Relaxed point defects in Sr4Sb2O (I4/mmm)

Each is one defect in a periodic cell, named by the atoms that it adds and removes. Nearby atoms may have rearranged, and its site needn't be the most stable one. Unless it was free, the lattice is the bulk crystal's, which may come from another functional.

One interstitial Sb atom (O8Sb17Sr32, charge -1), relaxed in r2SCAN+rVV10:
57
Lattice="-9.9139 0 0 0 -9.9139 0 -4.957 -4.957 17.2082" pbc="T T T"
O -9.877 -9.913 0.093
O -4.921 -9.913 0.081
Sb -2.425 -7.432 2.245
Sb -7.412 -2.484 2.248
Sb -7.417 -7.436 2.258
Sb -2.423 -2.48 2.257
Sr -9.87 -9.913 2.644
Sr -4.92 -9.915 2.722
Sr -9.885 -4.958 2.982
Sr -4.91 -4.955 3.068
Sr -7.574 -7.706 5.5
Sr -2.232 -7.724 5.454
Sr -7.594 -2.207 5.461
Sr -2.253 -2.191 5.489
Sb -3.47 -4.966 5.982
Sb -6.303 -4.944 6
Sb -4.909 -9.913 6.155
Sb -9.863 -9.91 6.279
Sb -9.856 -4.951 6.255
Sr -4.899 -7.208 8.338
Sr -4.906 -2.706 8.341
Sr -9.86 -12.334 8.686
Sr -7.259 -9.918 8.703
Sr -2.55 -9.917 8.709
Sr -9.865 -7.5 8.685
Sr -12.167 -4.958 8.829
Sr -7.553 -4.958 8.822
O -12.336 -12.361 8.929
O -7.387 -12.361 8.933
O -12.338 -7.471 8.937
O -7.387 -7.471 8.921
Sb -4.906 -4.959 10.913
Sb -9.86 -9.918 10.992
Sb -4.908 -9.918 10.992
Sb -9.86 -4.959 11.073
Sr -12.409 -12.349 11.446
Sr -7.319 -12.346 11.445
Sr -7.32 -7.483 11.446
Sr -12.411 -7.485 11.45
Sr -9.876 -4.957 14.241
Sr -4.92 -4.957 14.161
Sr -9.875 -9.911 14.283
Sr -4.917 -9.911 14.297
Sb -12.362 -12.423 14.792
Sb -7.399 -12.427 14.792
Sb -12.357 -7.405 14.792
Sb -7.394 -7.404 14.792
O -9.877 -9.913 16.904
O -4.921 -9.913 16.942
Sr -14.836 -12.378 17.116
Sr -9.877 -12.37 17.147
Sr -12.354 -9.913 17.137
Sr -7.402 -9.912 17.13
Sr -9.876 -7.455 17.142
Sr -14.835 -7.448 17.11
Sr -12.358 -4.957 17.114
Sr -7.397 -4.956 17.117

One interstitial Sb atom (O8Sb17Sr32, charge -3, atomic moments summing to 0.5 μB), loosely relaxed in r2SCAN+rVV10:
57
Lattice="-9.9139 0 0 0 -9.9139 0 -4.957 -4.957 17.2082" pbc="T T T"
Sr -2.569 -9.856 0.159
Sr -9.882 -7.437 0.205
Sr -5.171 -7.439 0.21
Sr -2.567 -5.025 0.154
Sr -4.872 -2.484 0.316
Sr -0.271 -2.483 0.32
O -10.002 -9.891 0.465
O -5.051 -9.895 0.458
O -10.006 -4.986 0.465
O -5.042 -4.986 0.455
Sb -7.527 -2.483 2.426
Sb -7.528 -7.439 2.484
Sb -2.564 -7.436 2.473
Sb -2.566 -2.485 2.582
Sr -9.936 -9.89 2.943
Sr -5.119 -9.896 2.938
Sr -9.934 -4.984 2.944
Sr -5.12 -4.985 2.935
Sr -7.518 -7.429 5.777
Sr -2.559 -7.436 5.764
Sr -7.521 -2.49 5.764
Sr -2.563 -2.491 5.804
Sb -5.043 -9.93 6.245
Sb -10.001 -9.932 6.25
Sb -5.041 -4.952 6.254
Sb -10 -4.948 6.265
O -2.557 -7.44 8.341
O -7.52 -7.442 8.356
O -7.518 -2.48 8.429
O -2.563 -2.49 8.466
Sr -7.518 -9.91 8.571
Sr -2.559 -9.908 8.589
Sr -9.996 -7.446 8.6
Sr -5.038 -7.442 8.578
Sr -7.521 -4.97 8.609
Sr -2.563 -4.978 8.609
Sr -9.992 -2.484 8.607
Sr -5.046 -2.482 8.584
Sb -9.995 -9.922 10.889
Sb -5.022 -9.902 10.87
Sb -9.984 -4.973 10.91
Sb -5.056 -4.987 10.892
Sr -7.491 -12.343 11.546
Sr -12.515 -12.387 11.562
Sr -7.506 -7.519 11.7
Sr -12.487 -7.438 11.752
Sr -5.276 -10.252 14.08
Sr -9.768 -10.232 14.102
Sr -9.834 -4.635 14.126
Sr -5.231 -4.602 14.108
Sb -13.925 -7.448 14.67
Sb -11.072 -7.449 14.678
Sb -12.476 -12.387 14.91
Sb -7.535 -12.419 15.037
Sb -7.534 -7.408 14.969
Sr -12.483 -9.693 17.01
Sr -12.488 -5.19 17.031

One interstitial Sb atom (O8Sb17Sr32, charge +2, atomic moments summing to 0.4 μB), relaxed in r2SCAN+rVV10:
57
Lattice="-9.9139 0 0 0 -9.9139 0 -4.957 -4.957 17.2082" pbc="T T T"
O -4.903 -9.914 0.144
O -9.824 -4.961 0.146
O -4.921 -4.957 0.144
Sr -2.424 -4.959 0.078
O -9.889 -9.917 0.157
Sb -7.363 -7.507 2.335
Sb -7.363 -2.408 2.334
Sb -2.443 -7.512 2.39
Sb -2.45 -2.412 2.392
Sr -9.331 -4.962 2.689
Sr -5.227 -4.948 2.826
Sr -9.814 -9.919 2.853
Sr -5.002 -9.914 2.851
Sb -2.215 -4.964 3.921
Sr -7.46 -7.48 5.723
Sr -7.461 -2.428 5.726
Sr -2.593 -7.644 5.835
Sr -2.593 -2.27 5.831
Sb -9.972 -4.951 6.126
Sb -9.962 -9.908 6.208
Sb -5.032 -9.911 6.222
Sb -5.091 -4.951 6.219
O -7.498 -7.427 8.428
O -2.534 -7.445 8.449
O -7.499 -2.481 8.427
Sr -2.548 -4.954 8.519
O -2.536 -2.463 8.451
Sr -9.961 -12.373 8.56
Sr -7.489 -9.911 8.574
Sr -9.96 -7.449 8.561
Sr -5.025 -7.428 8.582
Sr -7.483 -4.955 8.585
Sr -5.026 -2.48 8.584
Sr -2.533 -9.912 8.67
Sb -9.946 -9.913 10.947
Sb -9.962 -4.953 10.907
Sb -5.003 -4.957 10.937
Sb -5.014 -9.913 10.954
Sr -12.424 -12.41 11.49
Sr -7.47 -12.391 11.518
Sr -12.423 -7.416 11.491
Sr -7.469 -7.436 11.517
Sr -9.849 -9.913 14.22
Sr -4.963 -9.914 14.224
Sr -9.903 -4.956 14.203
Sr -4.936 -4.959 14.21
Sb -12.356 -12.41 14.798
Sb -12.357 -7.423 14.799
Sb -7.402 -12.384 14.852
Sb -7.402 -7.442 14.853
Sr -12.321 -9.916 17.032
Sr -14.81 -12.405 17.19
Sr -9.884 -12.396 17.2
Sr -14.812 -7.427 17.193
Sr -9.884 -7.432 17.195
Sr -12.35 -4.959 17.178
Sr -7.4 -4.958 17.159

One interstitial Sb atom (O8Sb17Sr32, charge -2, atomic moments summing to 0.2 μB), relaxed in r2SCAN+rVV10:
57
Lattice="-9.9139 0 0 0 -9.9139 0 -4.957 -4.957 17.2082" pbc="T T T"
O -4.911 -9.915 0.043
O -9.888 -9.914 0.079
Sb -2.426 -7.385 2.189
Sb -2.429 -2.534 2.192
Sb -7.413 -7.419 2.258
Sb -7.412 -2.502 2.254
Sr -9.975 -9.906 2.707
Sr -4.808 -9.918 2.773
Sr -9.935 -4.967 3.006
Sr -4.885 -4.953 3.081
Sr -2.268 -7.814 5.375
Sr -2.272 -2.103 5.391
Sr -7.584 -7.688 5.487
Sr -7.589 -2.223 5.472
Sb -6.224 -4.96 6.036
Sb -3.376 -4.964 5.969
Sb -4.946 -9.915 6.187
Sb -9.855 -9.908 6.304
Sb -9.827 -4.943 6.263
Sr -4.897 -7.209 8.335
Sr -4.9 -2.705 8.335
Sr -9.873 -12.327 8.664
Sr -7.266 -9.915 8.716
Sr -2.557 -9.916 8.721
Sr -9.875 -7.501 8.662
Sr -12.168 -4.958 8.834
Sr -7.561 -4.958 8.813
O -7.391 -12.366 8.948
O -7.394 -7.464 8.945
O -12.344 -12.362 8.978
O -12.344 -7.47 8.977
Sb -4.908 -4.957 10.923
Sb -9.868 -9.913 10.992
Sb -4.906 -9.916 10.994
Sb -9.86 -4.955 11.087
Sr -7.326 -12.348 11.446
Sr -7.326 -7.476 11.446
Sr -12.41 -12.35 11.463
Sr -12.41 -7.482 11.463
Sr -4.907 -4.958 14.19
Sr -9.89 -9.913 14.289
Sr -4.903 -9.913 14.303
Sr -9.892 -4.958 14.28
Sb -12.361 -12.435 14.804
Sb -7.398 -12.431 14.769
Sb -12.361 -7.389 14.802
Sb -7.396 -7.393 14.772
O -9.885 -9.915 16.858
O -4.912 -9.914 16.89
Sr -14.833 -12.379 17.118
Sr -9.879 -12.374 17.145
Sr -12.354 -9.914 17.134
Sr -7.402 -9.916 17.071
Sr -9.88 -7.455 17.14
Sr -14.834 -7.447 17.114
Sr -7.396 -4.956 17.095
Sr -12.36 -4.957 17.188

One interstitial Sb atom (O8Sb17Sr32, charge -4, atomic moments summing to 0.2 μB), loosely relaxed in r2SCAN+rVV10:
57
Lattice="-9.9139 0 0 0 -9.9139 0 -4.957 -4.957 17.2082" pbc="T T T"
Sr -2.573 -9.849 0.169
Sr -9.892 -7.437 0.208
Sr -5.168 -7.439 0.204
Sr -2.572 -5.018 0.187
Sr -4.878 -2.478 0.322
Sr -0.273 -2.477 0.324
O -10.008 -9.892 0.486
O -5.05 -9.893 0.485
O -9.997 -4.977 0.488
O -5.063 -4.979 0.484
Sb -7.525 -2.471 2.423
Sb -7.526 -7.437 2.49
Sb -2.571 -7.439 2.492
Sb -2.574 -2.475 2.587
Sr -9.931 -9.882 2.946
Sr -5.126 -9.887 2.945
Sr -9.926 -4.986 2.95
Sr -5.132 -4.991 2.946
Sr -7.519 -7.458 5.783
Sr -2.557 -7.466 5.762
Sr -7.52 -2.475 5.78
Sr -2.561 -2.472 5.812
Sb -9.994 -4.953 6.24
Sb -5.044 -4.953 6.235
Sb -9.993 -9.936 6.26
Sb -5.047 -9.934 6.259
O -2.558 -7.458 8.302
O -7.514 -7.443 8.327
O -7.518 -2.489 8.385
O -2.558 -2.479 8.413
Sr -7.516 -9.913 8.626
Sr -2.558 -9.912 8.617
Sr -9.994 -7.449 8.58
Sr -5.036 -7.447 8.574
Sr -7.516 -4.975 8.559
Sr -2.56 -4.981 8.555
Sr -9.991 -2.488 8.606
Sr -5.043 -2.487 8.606
Sb -10.033 -5.001 10.827
Sb -4.993 -4.995 10.823
Sb -9.981 -9.897 10.891
Sb -5.038 -9.903 10.885
Sr -7.518 -12.499 11.616
Sr -12.478 -12.43 11.607
Sr -7.499 -7.298 11.734
Sr -12.487 -7.428 11.752
Sr -9.684 -4.644 14.033
Sr -5.345 -4.623 14.039
Sr -9.821 -10.255 14.113
Sr -5.238 -10.273 14.101
Sb -13.931 -7.429 14.677
Sb -11.073 -7.428 14.691
Sb -12.489 -12.387 14.935
Sb -7.543 -7.474 15
Sb -7.536 -12.342 15.114
Sr -12.489 -9.682 17.009
Sr -12.488 -5.183 16.973

One interstitial Sr atom (O8Sb16Sr33, charge +2), relaxed in r2SCAN+rVV10:
57
Lattice="-9.9139 0 0 0 -9.9139 0 -4.957 -4.957 17.2082" pbc="T T T"
Sr -7.367 -4.939 0.015
O -4.904 -9.895 0.055
O -9.883 -4.936 0.062
O -4.857 -4.939 0.147
Sb -2.392 -7.488 2.3
Sb -2.399 -2.395 2.298
Sb -7.397 -7.468 2.381
Sb -7.404 -2.41 2.377
Sr -10.239 -4.936 2.637
Sr -4.47 -4.943 2.66
Sr -4.855 -9.893 2.825
Sr -9.889 -9.9 2.934
Sr -7.366 -4.938 4.236
Sr -2.418 -7.452 5.711
Sr -2.411 -2.423 5.711
Sr -7.358 -7.796 5.873
Sr -7.368 -2.079 5.871
Sb -9.861 -4.936 6.12
Sb -4.871 -4.944 6.127
Sb -9.881 -9.891 6.231
Sb -4.842 -9.896 6.206
O -2.41 -2.469 8.35
O -7.363 -7.447 8.437
O -2.41 -7.41 8.358
O -7.367 -2.432 8.426
Sr -12.325 -4.939 8.522
Sr -7.364 -4.938 8.502
Sr -9.864 -12.377 8.56
Sr -12.326 -9.897 8.559
Sr -9.862 -7.413 8.557
Sr -4.869 -7.415 8.561
Sr -4.87 -2.464 8.553
Sr -7.365 -9.896 8.754
Sb -9.877 -9.898 10.926
Sb -4.861 -9.902 10.942
Sb -9.85 -4.94 10.896
Sb -4.883 -4.938 10.915
Sr -12.331 -12.393 11.541
Sr -7.359 -12.426 11.507
Sr -12.328 -7.402 11.538
Sr -7.358 -7.37 11.502
Sr -9.885 -9.895 14.185
Sr -4.855 -9.893 14.222
Sr -9.862 -4.939 14.23
Sr -4.886 -4.938 14.309
Sb -7.39 -12.375 14.771
Sb -12.309 -12.348 14.824
Sb -12.31 -7.439 14.824
Sb -7.394 -7.414 14.766
Sr -7.376 -9.895 16.966
O -4.891 -4.938 16.975
Sr -14.808 -12.389 17.14
Sr -14.81 -7.399 17.136
Sr -7.373 -4.939 17.125
Sr -12.334 -14.851 17.163
Sr -9.852 -12.387 17.17
Sr -9.853 -7.403 17.17

One interstitial Sr atom (O8Sb16Sr33, charge +1, atomic moments summing to 0.3 μB), relaxed in r2SCAN+rVV10:
57
Lattice="-9.9139 0 0 0 -9.9139 0 -4.957 -4.957 17.2082" pbc="T T T"
O -9.881 -4.937 0.037
Sr -7.366 -4.937 0.066
O -4.855 -4.938 0.136
Sb -2.392 -7.503 2.304
Sb -2.395 -2.377 2.304
Sb -7.392 -7.495 2.374
Sb -7.397 -2.385 2.375
Sr -10.222 -4.928 2.677
Sr -4.485 -4.945 2.685
Sr -4.878 -9.893 2.863
Sr -9.862 -9.9 2.961
Sr -7.368 -4.94 4.228
Sr -2.418 -7.426 5.689
Sr -2.41 -2.448 5.691
Sr -7.354 -7.782 5.837
Sr -7.376 -2.095 5.837
Sb -9.885 -4.937 6.127
Sb -4.85 -4.941 6.127
Sb -9.892 -9.893 6.242
Sb -4.838 -9.898 6.212
O -12.327 -7.41 8.403
O -7.367 -7.45 8.447
O -12.326 -2.471 8.401
O -7.369 -2.433 8.442
Sr -12.328 -4.94 8.523
Sr -7.369 -4.94 8.46
Sr -12.327 -9.897 8.568
Sr -9.861 -7.409 8.56
Sr -4.876 -7.412 8.563
Sr -9.862 -2.47 8.562
Sr -4.877 -2.469 8.556
Sr -7.366 -9.899 8.738
Sb -9.871 -9.896 10.93
Sb -4.871 -9.898 10.946
Sb -9.849 -4.939 10.911
Sb -4.89 -4.939 10.905
Sr -12.332 -12.399 11.512
Sr -7.361 -12.433 11.492
Sr -12.326 -7.398 11.511
Sr -7.362 -7.365 11.491
Sr -9.891 -9.895 14.198
Sr -4.846 -9.893 14.242
Sr -9.863 -4.94 14.281
Sr -4.882 -4.934 14.316
Sb -7.385 -12.362 14.769
Sb -12.31 -12.34 14.823
Sb -12.311 -7.448 14.823
Sb -7.386 -7.426 14.769
O -4.888 -4.937 16.916
Sr -7.373 -9.892 16.984
Sr -14.801 -12.388 17.144
Sr -14.805 -7.4 17.14
O -9.86 -4.938 17.145
Sr -7.37 -4.937 17.118
Sr -12.333 -14.853 17.168
Sr -9.854 -12.383 17.17
Sr -9.854 -7.407 17.17

O in place of one Sb atom (O9Sb15Sr32, charge +1), loosely relaxed in r2SCAN+rVV10:
56
Lattice="-9.9139 0 0 0 -9.9139 0 -4.957 -4.957 17.2082" pbc="T T T"
O -4.96 -9.914 0.035
Sr -9.91 -7.43 0.011
Sr -4.965 -7.445 0.026
Sr -7.446 -4.956 0.033
Sr -2.47 -4.954 0.034
Sr -9.911 -2.486 0.008
Sr -4.961 -2.47 0.026
Sr -7.432 0 0
Sr -2.487 -0.003 0.004
O -9.914 -4.957 0.073
O -4.958 -4.957 0.118
O -9.917 -9.915 0.239
Sb -2.468 -7.452 2.397
Sb -7.45 -7.447 2.394
Sb -7.457 -2.464 2.391
Sb -2.471 -2.465 2.397
Sr -9.915 -9.919 2.739
Sr -4.955 -4.957 2.829
Sr -4.953 -9.915 2.877
Sr -9.912 -4.956 2.86
Sr -7.28 -7.283 5.715
Sr -2.637 -7.28 5.706
Sr -7.276 -2.636 5.705
Sr -2.63 -2.626 5.713
Sb -4.958 -9.916 6.159
Sb -9.914 -4.959 6.16
Sb -4.959 -4.956 6.209
O -9.911 -9.914 7.521
O -2.475 -2.478 8.248
O -7.432 -7.432 8.252
O -2.474 -7.432 8.253
O -7.431 -2.477 8.255
Sr -9.911 -12.233 8.44
Sr -12.231 -9.912 8.436
Sr -7.592 -9.912 8.439
Sr -9.911 -7.597 8.44
Sr -4.954 -12.332 8.584
Sr -4.949 -7.497 8.579
Sr -12.331 -4.957 8.583
Sr -7.495 -4.951 8.586
Sb -4.958 -9.915 10.941
Sb -9.904 -4.958 10.937
Sb -4.959 -4.958 10.937
Sb -9.908 -9.914 11.071
Sr -12.347 -12.352 11.575
Sr -7.471 -12.354 11.579
Sr -12.349 -7.476 11.575
Sr -7.472 -7.477 11.582
Sr -4.961 -4.959 14.218
Sr -4.963 -9.914 14.289
Sr -9.92 -4.958 14.314
Sr -9.921 -9.913 14.363
Sb -12.397 -12.393 14.87
Sb -7.429 -12.391 14.86
Sb -12.396 -7.432 14.875
Sb -7.427 -7.431 14.867

O in place of one Sr atom (O9Sb16Sr31, charge -2), loosely relaxed in r2SCAN+rVV10:
56
Lattice="-9.9139 0 0 0 -9.9139 0 -4.957 -4.957 17.2082" pbc="T T T"
Sr -0.139 -7.509 0.043
Sr -0.013 -2.499 0.047
Sr -7.53 -9.945 0.145
Sr -7.529 -5.134 0.091
Sr -2.464 -0.09 0.091
O -8.69 -6.593 1.725
Sb -2.566 -2.623 2.316
Sb -2.676 -7.425 2.353
Sb -7.393 -2.661 2.357
Sb -6.995 -7.419 2.53
Sr -4.937 -10.123 2.849
Sr -10 -5.055 2.948
Sr -4.894 -4.916 3.028
Sr -2.445 -7.584 5.608
Sr -7.536 -2.456 5.6
Sr -2.38 -2.437 5.554
Sr -7.48 -7.545 5.84
Sb -4.935 -10.002 6.244
Sb -9.938 -9.98 6.321
Sb -9.941 -4.997 6.278
Sb -4.921 -4.973 6.309
O -7.439 -7.494 8.46
Sr -4.954 -7.49 8.628
Sr -7.439 -5.004 8.626
Sr -12.389 -9.975 8.691
Sr -7.455 -9.979 8.655
Sr -9.934 -7.505 8.655
Sr -12.401 -5.01 8.661
Sr -9.929 -2.523 8.694
Sr -4.96 -2.532 8.653
O -7.446 -12.448 8.804
O -12.403 -7.493 8.813
O -12.4 -12.448 8.931
Sb -9.904 -9.948 11.021
Sb -4.992 -9.946 11.005
Sb -9.906 -5.041 11.016
Sb -4.994 -5.039 10.996
Sr -12.422 -12.464 11.531
Sr -7.442 -12.458 11.516
Sr -12.416 -7.484 11.53
Sr -7.445 -7.49 11.631
Sr -10.025 -9.974 14.361
Sr -4.984 -9.946 14.406
Sr -9.97 -5.028 14.397
Sr -4.987 -5.009 14.398
Sb -7.487 -12.474 14.798
Sb -12.449 -7.468 14.837
Sb -7.492 -7.449 14.842
Sb -12.448 -12.488 14.874
O -9.973 -9.981 16.865
O -5.068 -9.905 16.887
O -4.989 -5.006 16.877
Sr -9.892 -12.448 17.112
Sr -7.504 -9.938 17.109
Sr -10.011 -7.533 17.138
O -9.954 -5.043 17.182

O in place of one Sr atom (O9Sb16Sr31, charge -4), relaxed in r2SCAN+rVV10:
56
Lattice="-9.9139 0 0 0 -9.9139 0 -4.957 -4.957 17.2082" pbc="T T T"
Sr -2.195 -9.33 0.071
Sr -2.172 -5.561 0.072
Sr -0.101 -2.479 0.055
O -0.854 -7.418 1.099
Sb -7.386 -2.487 2.248
Sb -2.467 -2.504 2.324
Sr -10.034 -9.249 2.482
Sb -7.247 -7.438 2.453
Sr -10.021 -5.604 2.5
Sr -4.976 -10.01 2.849
Sb -3.116 -7.447 2.837
Sr -4.984 -4.881 2.897
Sr -7.517 -2.474 5.459
Sr -2.384 -2.477 5.503
Sr -7.322 -7.444 5.691
Sr -2.506 -7.436 5.822
Sb -9.892 -9.925 6.18
Sb -9.893 -4.946 6.184
Sb -4.947 -9.999 6.271
Sb -4.944 -4.876 6.278
O -7.404 -7.437 8.425
O -2.467 -7.436 8.517
Sr -4.942 -12.393 8.639
Sr -12.372 -9.926 8.615
Sr -7.42 -9.923 8.583
Sr -9.886 -7.44 8.557
Sr -4.943 -7.436 8.625
Sr -7.419 -4.952 8.583
Sr -12.372 -4.948 8.617
Sr -9.894 -2.479 8.604
O -12.361 -12.394 8.83
O -7.432 -12.394 8.837
Sb -9.891 -9.87 10.948
Sb -9.889 -5.005 10.948
Sb -4.937 -9.884 10.983
Sb -4.936 -4.99 10.991
Sr -7.432 -12.395 11.431
Sr -12.346 -12.396 11.48
Sr -12.367 -7.434 11.595
Sr -7.401 -7.435 11.598
Sr -9.837 -9.902 14.43
Sr -9.836 -4.966 14.428
Sr -4.93 -9.997 14.483
Sr -4.933 -4.868 14.494
Sb -7.522 -12.391 14.628
Sb -12.297 -12.397 14.727
Sb -12.331 -7.428 14.822
Sb -7.372 -7.428 14.8
O -4.894 -9.766 16.945
O -9.873 -9.954 17.004
O -4.902 -5.099 16.985
O -9.866 -4.922 17.042
Sr -12.45 -14.768 17.157
Sr -9.986 -12.389 17.201
Sr -12.452 -10.027 17.152
Sr -9.723 -7.447 17.15

O in place of one Sr atom (O9Sb16Sr31, charge -3, atomic moments summing to 0.4 μB), relaxed in r2SCAN+rVV10:
56
Lattice="-9.9139 0 0 0 -9.9139 0 -4.957 -4.957 17.2082" pbc="T T T"
Sr -7.541 -5.1 0.038
Sr -9.925 -2.501 0.061
Sr -2.456 -0.07 0.109
Sr -7.552 -9.905 0.218
O -8.723 -6.494 1.515
Sb -2.577 -7.418 2.321
Sb -2.562 -2.652 2.323
Sb -7.383 -2.65 2.36
Sb -7.042 -7.48 2.619
Sr -4.93 -10.039 2.884
Sr -9.88 -5.171 2.987
Sr -4.912 -5.01 3.007
Sr -2.464 -7.587 5.546
Sr -2.393 -2.472 5.549
Sr -7.526 -2.466 5.577
Sr -7.444 -7.572 5.776
Sb -9.944 -9.994 6.347
Sb -4.926 -10.028 6.282
Sb -9.951 -5.004 6.31
Sb -4.924 -4.986 6.318
O -7.441 -7.498 8.59
Sr -4.956 -7.501 8.648
Sr -7.442 -5.013 8.637
Sr -12.395 -9.984 8.695
Sr -7.451 -9.985 8.665
Sr -9.932 -7.507 8.659
Sr -12.404 -5.017 8.672
Sr -9.933 -2.535 8.7
Sr -4.959 -2.548 8.661
O -7.448 -2.543 8.826
O -12.402 -12.458 8.939
O -12.405 -7.499 8.856
Sb -9.908 -9.955 11.045
Sb -4.992 -9.959 10.997
Sb -9.909 -5.037 11.028
Sb -4.992 -5.04 10.996
Sr -12.416 -12.469 11.529
Sr -7.452 -12.467 11.516
Sr -12.405 -7.482 11.524
Sr -7.464 -7.481 11.569
Sr -5.003 -9.898 14.347
Sr -10.004 -9.973 14.383
Sr -9.984 -5.013 14.433
Sr -4.981 -5.019 14.387
Sb -12.433 -12.48 14.846
Sb -7.529 -12.467 14.79
Sb -12.433 -7.443 14.837
Sb -7.517 -7.43 14.832
O -5.093 -9.844 16.742
O -4.991 -5.008 16.847
O -9.964 -9.975 16.896
Sr -7.49 -9.933 17.126
Sr -9.914 -12.438 17.199
Sr -5.109 -12.428 17.159
Sr -10.014 -7.516 17.173
O -9.956 -5.025 17.185

Sb in place of one O atom (O7Sb17Sr32, charge -1), relaxed in r2SCAN+rVV10:
56
Lattice="-9.9139 0 0 0 -9.9139 0 -4.957 -4.957 17.2082" pbc="T T T"
O -4.956 -4.958 0.007
Sr -4.996 -7.384 0.135
Sr -4.917 -2.536 0.134
Sr -9.86 -7.112 0.192
Sr -9.968 -2.805 0.211
O -4.958 -9.912 0.568
Sb -2.482 -7.331 2.425
Sb -7.429 -2.592 2.429
Sb -7.424 -7.324 2.455
Sb -2.493 -2.594 2.457
Sr -4.957 -9.917 2.954
Sr -4.953 -4.961 2.977
Sr -9.906 -9.917 3.056
Sr -9.91 -4.966 3.2
Sr -7.415 -7.434 5.738
Sr -2.501 -7.437 5.722
Sr -7.412 -2.483 5.729
Sr -2.502 -2.482 5.743
Sb -9.913 -9.913 6.293
Sb -4.955 -9.913 6.267
Sb -9.915 -4.962 6.341
Sb -4.956 -4.961 6.276
Sr -9.913 -12.384 8.591
Sr -7.432 -9.917 8.594
Sr -2.48 -9.917 8.596
Sr -9.913 -7.449 8.595
O -7.432 -7.441 8.582
Sr -4.956 -7.44 8.601
O -2.48 -7.442 8.599
Sr -7.422 -4.96 8.599
Sr -2.489 -4.96 8.598
O -7.431 -2.478 8.578
Sr -4.955 -2.48 8.6
O -2.48 -2.479 8.566
Sb -9.911 -9.921 10.925
Sb -4.956 -9.92 10.939
Sb -9.91 -4.956 10.869
Sb -4.955 -4.96 10.908
Sr -12.39 -12.373 11.498
Sr -7.432 -12.37 11.481
Sr -12.39 -7.463 11.476
Sr -7.431 -7.463 11.491
Sr -9.912 -4.957 14.013
Sr -9.914 -9.916 14.229
Sr -4.961 -4.961 14.151
Sr -4.957 -9.911 14.263
Sb -12.279 -12.391 14.778
Sb -7.549 -12.379 14.76
Sb -12.272 -7.451 14.754
Sb -7.543 -7.441 14.775
O -4.956 -9.911 16.647
Sr -12.066 -5.021 17.005
Sr -7.763 -4.906 17.011
Sr -7.488 -9.954 17.077
Sr -12.337 -9.877 17.078
Sb -4.956 -4.959 17.203

Sb in place of one Sr atom (O8Sb17Sr31, charge +1), relaxed in r2SCAN+rVV10:
56
Lattice="-9.9139 0 0 0 -9.9139 0 -4.957 -4.957 17.2082" pbc="T T T"
Sr -7.428 -4.975 0.044
Sr -2.463 -4.97 0.048
Sr -4.949 -2.519 0.029
Sr -2.43 -0.056 0.03
Sr -4.954 -7.485 0.055
O -9.905 -4.966 0.056
Sr -9.908 -2.439 0.102
Sr -7.486 -0.051 0.054
O -4.956 -0.035 0.051
O -4.937 -5.039 0.411
Sb -7.419 -2.517 2.388
Sb -2.473 -2.5 2.427
Sb -2.345 -7.561 2.462
Sb -7.548 -7.536 2.473
Sr -4.966 -10.012 2.907
Sr -9.895 -4.93 2.91
Sr -4.966 -4.891 2.913
Sb -10.008 -9.519 3.149
Sr -7.432 -2.487 5.696
Sr -2.493 -2.497 5.718
Sr -7.398 -7.386 5.766
Sr -2.524 -7.378 5.766
Sb -9.933 -9.843 6.058
Sb -4.954 -9.892 6.205
Sb -9.912 -4.94 6.201
Sb -4.953 -4.944 6.216
O -7.44 -7.427 8.424
O -2.477 -7.425 8.443
O -7.448 -2.455 8.396
O -2.469 -2.456 8.397
Sr -4.961 -2.476 8.55
Sr -7.401 -9.904 8.563
Sr -2.516 -9.902 8.571
Sr -9.915 -7.377 8.576
Sr -4.959 -7.411 8.589
Sr -7.426 -4.937 8.564
Sr -2.488 -4.939 8.575
Sr -9.913 -2.504 8.562
Sb -9.913 -9.913 10.843
Sb -4.958 -9.914 10.973
Sb -9.911 -4.941 10.976
Sb -4.96 -4.946 10.957
Sr -12.396 -7.417 11.536
Sr -7.424 -7.412 11.547
Sr -12.409 -12.402 11.554
Sr -7.411 -12.406 11.565
Sr -9.913 -9.93 14.148
Sr -4.953 -9.895 14.348
Sr -9.92 -4.985 14.349
Sr -4.952 -5.006 14.336
Sb -12.335 -12.372 14.863
Sb -7.481 -12.369 14.868
Sb -12.345 -7.499 14.855
Sb -7.468 -7.498 14.851
O -4.955 -4.972 16.759
Sr -14.856 -12.439 17.163

Sb in place of one Sr atom (O8Sb17Sr31, charge -1), loosely relaxed in r2SCAN+rVV10:
56
Lattice="-9.9139 0 0 0 -9.9139 0 -4.957 -4.957 17.2082" pbc="T T T"
Sr -2.501 -9.913 0.09
Sr -0.082 -7.516 0.11
Sr -0.08 -2.4 0.11
Sb -2.657 -7.366 2.31
Sb -7.399 -2.64 2.324
Sb -2.657 -2.551 2.324
Sb -7.411 -7.28 2.356
Sr -10.037 -4.961 2.837
Sr -5.02 -9.92 2.93
Sr -4.938 -4.97 2.994
Sb -8.64 -9.911 3.381
Sr -2.415 -7.496 5.535
Sr -2.415 -2.417 5.549
Sr -7.403 -7.503 5.735
Sr -7.404 -2.396 5.684
Sb -9.918 -4.943 6.204
Sb -9.962 -9.912 6.303
Sb -4.867 -9.921 6.272
Sb -4.899 -4.944 6.269
O -7.413 -7.438 8.532
Sr -4.924 -12.399 8.632
Sr -9.901 -7.42 8.629
Sr -4.924 -7.428 8.627
Sr -12.37 -4.955 8.623
Sr -7.422 -4.955 8.585
Sr -9.898 -2.491 8.632
O -7.412 -12.387 8.65
Sr -12.389 -9.911 8.695
Sr -7.406 -9.912 8.664
O -12.367 -12.392 8.861
O -12.369 -7.431 8.858
Sb -9.876 -9.908 10.96
Sb -4.975 -9.908 10.998
Sb -9.881 -4.965 10.982
Sb -4.976 -4.966 10.952
Sr -12.387 -12.412 11.483
Sr -7.425 -12.408 11.502
Sr -12.385 -7.418 11.484
Sr -7.427 -7.42 11.547
Sr -9.977 -9.918 14.318
Sr -5.042 -4.957 14.313
Sr -5.026 -9.914 14.357
Sr -9.95 -4.951 14.354
Sb -12.47 -12.398 14.817
Sb -7.484 -12.398 14.813
Sb -12.472 -7.429 14.808
Sb -7.484 -7.425 14.825
O -5.031 -4.959 16.756
O -10.003 -9.918 16.869
Sr -9.971 -12.385 17.126
Sr -12.473 -9.917 17.067
Sr -7.515 -9.917 17.127
Sr -9.97 -7.45 17.119
Sr -12.502 -4.961 17.142
O -9.988 -4.958 17.069
O -5.031 -9.914 17.195
